Relaxed surfaces of CdOHCl (P-3m1)

Miller indices refer to the conventional cell with roughly a = 3.6 Å, c = 10.6 Å. A slab's termination, or an adsorbate's site, needn't be the most stable one. Unless it was free, the lattice is the bulk crystal's, which may come from another functional.

A (0001) slab (4 Cd, 4 Cl, 4 H and 4 O atoms), relaxed in r2SCAN+rVV10 with the first 10 atoms held:
16
Lattice="3.648 0 0 -1.824 3.1593 0 0 0 32.312" pbc="T T F"
H 1.824 1.053 10.724
H 0 2.106 11.116
O 0 2.106 12.083
Cd 0 0 13.127
Cl 1.824 1.053 14.65
Cl 0 2.106 17.662
Cd 0 0 19.185
O 1.824 1.053 20.229
H 1.824 1.053 21.196
H 0 2.106 21.588
Cl 0 2.106 7.19
Cd 0 0 8.713
O 1.824 1.053 9.757
O 0 2.106 22.555
Cd 0 0 23.599
Cl 1.824 1.053 25.122
